Relaxed structures: I41/amd Sn(101) on Pm-3n Mo3Si(111)

4 cells of Sn(101) on 2 of Mo3Si(111), with [10-1] along [10-1]; the film is strained by +3.9% and +2.5% in the plane and −2.7% along its normal. The learned potential PET-MAD placed the film on the substrate, for up to three pairs of terminations. DFT then relaxed up to 6 Å on each side of the interface, with the rest of the substrate held and the rest of the film rigid, and the same atoms of each slab alone.

The interface (Mo54Si18Sn40), relaxed in r2SCAN+rVV10:
112
Lattice="6.9077 0 0 0 11.9644 0 0 0 38.4" pbc="T T F"
Si 3.453 5.977 6.95
Si 6.907 11.959 6.95
Mo 4.218 0.443 7.579
Mo 1.747 2.107 7.583
Mo 4.412 3.428 7.578
Mo 0.764 6.425 7.579
Mo 5.201 8.089 7.583
Mo 0.958 9.411 7.578
Si 0 3.987 8.235
Si 3.454 9.969 8.235
Mo 1.75 0.071 8.848
Mo 5.972 1.476 8.847
Mo 5.204 6.053 8.848
Mo 2.518 7.458 8.847
Mo 2.645 4.432 8.851
Mo 6.099 10.415 8.851
Si 3.458 1.994 9.616
Si 0.004 7.976 9.616
Mo 0.853 2.493 10.291
Mo 5.189 3.996 10.294
Mo 0.869 5.473 10.292
Mo 4.307 8.475 10.291
Mo 1.735 9.979 10.294
Mo 4.322 11.455 10.292
Si 0.002 0.001 10.975
Si 3.456 5.984 10.975
Mo 2.591 0.489 11.685
Mo 5.19 1.998 11.685
Mo 2.582 3.492 11.686
Mo 6.045 6.471 11.685
Mo 1.736 7.98 11.685
Mo 6.036 9.475 11.686
Si 0 3.988 12.392
Si 3.454 9.97 12.392
Mo 5.181 0 13.097
Mo 0.864 1.496 13.097
Mo 4.317 4.487 13.097
Mo 1.727 5.982 13.097
Mo 4.317 7.478 13.097
Mo 0.864 10.469 13.097
Si 3.455 1.998 13.787
Si 6.906 7.977 13.789
Mo 6.049 2.496 14.499
Mo 1.729 3.984 14.499
Mo 6.051 5.485 14.511
Mo 2.588 8.478 14.497
Mo 5.181 9.965 14.495
Mo 2.594 11.471 14.506
Si 6.905 0.011 15.233
Si 3.458 5.991 15.236
Mo 4.316 0.519 15.897
Mo 1.744 1.995 15.904
Mo 4.322 3.494 15.909
Mo 0.865 6.497 15.899
Mo 5.189 7.974 15.907
Mo 0.857 9.474 15.912
Si 0.012 3.998 16.621
Si 3.456 9.98 16.604
Mo 6.104 1.511 17.344
Mo 2.562 4.548 17.303
Mo 5.159 5.931 17.345
Mo 2.648 7.491 17.34
Mo 5.993 10.542 17.307
Mo 1.695 11.908 17.322
Si 3.463 2.005 17.93
Si 6.906 7.979 17.934
Mo 0.977 2.54 18.67
Mo 5.196 3.886 18.684
Mo 0.787 5.566 18.69
Mo 4.414 8.532 18.659
Mo 1.698 9.87 18.668
Mo 4.213 11.552 18.679
Sn 2.907 4.218 20.146
Sn 1.873 0.456 20.229
Sn 2.154 7.403 20.228
Sn 6.325 10.138 20.174
Sn 5.674 1.345 20.267
Sn 5.451 6.525 20.259
Sn 0.06 3.975 21.049
Sn 3.407 9.982 21.066
Sn 4.409 3.909 22.808
Sn 2.199 0.982 23.189
Sn 2.204 7.024 23.234
Sn 5.64 9.904 23.159
Sn 5.187 1.003 23.302
Sn 5.179 6.889 23.327
Sn 1.666 9.972 23.631
Sn 1.426 4 23.686
Sn 0.304 1 25.746
Sn 3.758 3.991 25.746
Sn 0.304 6.982 25.746
Sn 3.758 9.973 25.746
Sn 3.336 0.998 26.388
Sn 6.79 3.989 26.388
Sn 3.336 6.981 26.388
Sn 6.79 9.972 26.388
Sn 5.572 1.005 28.556
Sn 2.119 3.996 28.556
Sn 5.572 6.987 28.556
Sn 2.119 9.979 28.556
Sn 1.748 1.003 29.065
Sn 5.202 3.994 29.065
Sn 1.748 6.985 29.065
Sn 5.202 9.976 29.065
Sn 3.996 1.007 31.187
Sn 0.542 3.998 31.187
Sn 3.996 6.989 31.187
Sn 0.542 9.98 31.187
Sn 0.023 1.007 31.557
Sn 3.477 3.998 31.557
Sn 0.023 6.989 31.557
Sn 3.477 9.98 31.557

The strained slab of I41/amd Sn(101) alone (Sn40), relaxed in r2SCAN+rVV10:
40
Lattice="6.9077 0 0 0 11.9644 0 0 0 24" pbc="T T F"
Sn 3.805 0.991 6.458
Sn 0.351 3.982 6.458
Sn 3.804 6.973 6.457
Sn 0.351 9.964 6.458
Sn 6.779 0.991 6.688
Sn 3.325 3.982 6.688
Sn 6.778 6.973 6.688
Sn 3.325 9.964 6.688
Sn 1.965 0.988 8.986
Sn 5.418 3.98 8.985
Sn 1.964 6.971 8.985
Sn 5.418 9.962 8.985
Sn 5.078 0.988 9.379
Sn 1.623 3.979 9.38
Sn 5.077 6.97 9.379
Sn 1.623 9.961 9.379
Sn 0.335 0.982 11.665
Sn 3.789 3.973 11.665
Sn 0.335 6.964 11.665
Sn 3.789 9.955 11.665
Sn 3.367 0.981 12.307
Sn 6.821 3.972 12.307
Sn 3.367 6.963 12.307
Sn 6.821 9.954 12.307
Sn 5.603 0.987 14.475
Sn 2.15 3.979 14.475
Sn 5.603 6.97 14.475
Sn 2.15 9.961 14.475
Sn 1.779 0.985 14.984
Sn 5.233 3.976 14.984
Sn 1.779 6.967 14.984
Sn 5.233 9.958 14.984
Sn 4.027 0.989 17.106
Sn 0.573 3.981 17.106
Sn 4.027 6.972 17.106
Sn 0.573 9.963 17.106
Sn 0.054 0.989 17.476
Sn 3.508 3.98 17.476
Sn 0.054 6.971 17.476
Sn 3.508 9.962 17.476

The interface (Mo54Si18Sn40), relaxed in r2SCAN+rVV10:
112
Lattice="6.9077 0 0 0 11.9644 0 0 0 38.4" pbc="T T F"
Mo 4.062 0.453 7.134
Mo 1.827 2.23 7.135
Mo 4.481 3.285 7.136
Mo 0.608 6.436 7.134
Mo 5.281 8.213 7.135
Mo 1.027 9.267 7.136
Si 0.001 3.985 7.672
Si 3.455 9.967 7.672
Mo 1.728 0.102 8.336
Mo 5.956 1.443 8.337
Mo 2.683 4.436 8.337
Mo 5.182 6.084 8.336
Mo 2.502 7.425 8.337
Mo 6.136 10.418 8.337
Si 3.456 1.995 9.177
Si 0.003 7.977 9.177
Mo 0.835 2.492 9.749
Mo 0.878 5.458 9.748
Mo 4.289 8.475 9.749
Mo 4.332 11.44 9.748
Mo 5.197 4.013 9.752
Mo 1.743 9.995 9.752
Si 0.002 0.002 10.439
Si 3.456 5.984 10.439
Mo 2.586 0.483 11.163
Mo 5.198 1.996 11.163
Mo 2.58 3.501 11.163
Mo 6.039 6.466 11.163
Mo 1.744 7.978 11.163
Mo 6.034 9.483 11.163
Si 0.002 3.99 11.873
Si 3.456 9.973 11.873
Mo 5.181 0 12.566
Mo 0.864 1.496 12.566
Mo 4.317 4.487 12.566
Mo 1.727 5.982 12.566
Mo 4.317 7.478 12.566
Mo 0.864 10.469 12.566
Si 3.454 1.994 13.271
Si 0 7.976 13.271
Mo 6.051 2.497 13.984
Mo 1.724 3.988 13.98
Mo 6.047 5.475 13.989
Mo 2.595 8.476 13.975
Mo 5.187 9.973 13.982
Mo 2.602 11.468 13.986
Si 0.005 0.007 14.711
Si 3.46 5.982 14.704
Mo 4.328 0.512 15.369
Mo 1.73 2 15.377
Mo 4.314 3.482 15.388
Mo 0.862 6.479 15.368
Mo 5.192 7.981 15.385
Mo 0.865 9.47 15.372
Si 0.005 3.99 16.145
Si 3.474 9.97 16.108
Mo 2.611 7.544 16.749
Mo 6.083 1.563 16.795
Mo 2.527 4.494 16.768
Mo 5.227 5.924 16.767
Mo 5.996 10.474 16.776
Mo 1.784 11.896 16.762
Si 3.43 1.978 17.417
Si 6.895 7.957 17.413
Mo 5.093 3.899 18.211
Mo 4.398 8.519 18.248
Mo 1.679 9.819 18.191
Mo 4.257 11.532 18.17
Mo 0.994 2.553 18.255
Mo 0.837 5.58 18.283
Si 0.121 0.04 18.614
Si 3.495 6.046 18.576
Sn 5.004 1.542 19.955
Sn 2.864 3.925 20.027
Sn 5.78 6.772 20.022
Sn 6.237 9.865 19.982
Sn 1.972 7.664 20.101
Sn 6.722 3.991 20.447
Sn 3.193 10.491 20.463
Sn 1.404 1.17 20.775
Sn 3.114 7.212 22.898
Sn 6.753 10.118 22.94
Sn 3.058 4.225 23.025
Sn 3.514 1.216 23.115
Sn 6.497 1.2 23.204
Sn 0.108 4.273 23.23
Sn 6.085 7.172 23.217
Sn 2.791 10.164 23.321
Sn 1.593 1.193 25.558
Sn 5.047 4.184 25.558
Sn 1.593 7.175 25.558
Sn 5.047 10.166 25.558
Sn 4.625 1.191 26.2
Sn 1.171 4.182 26.2
Sn 4.625 7.173 26.2
Sn 1.171 10.165 26.2
Sn 6.862 1.198 28.369
Sn 3.408 4.189 28.369
Sn 6.862 7.181 28.369
Sn 3.408 10.172 28.369
Sn 3.037 1.196 28.877
Sn 6.491 4.187 28.877
Sn 3.037 7.178 28.877
Sn 6.491 10.169 28.877
Sn 5.285 1.2 31
Sn 1.831 4.191 31
Sn 5.285 7.182 31
Sn 1.831 10.173 31
Sn 1.312 1.2 31.37
Sn 4.766 4.191 31.37
Sn 1.312 7.182 31.37
Sn 4.766 10.173 31.37
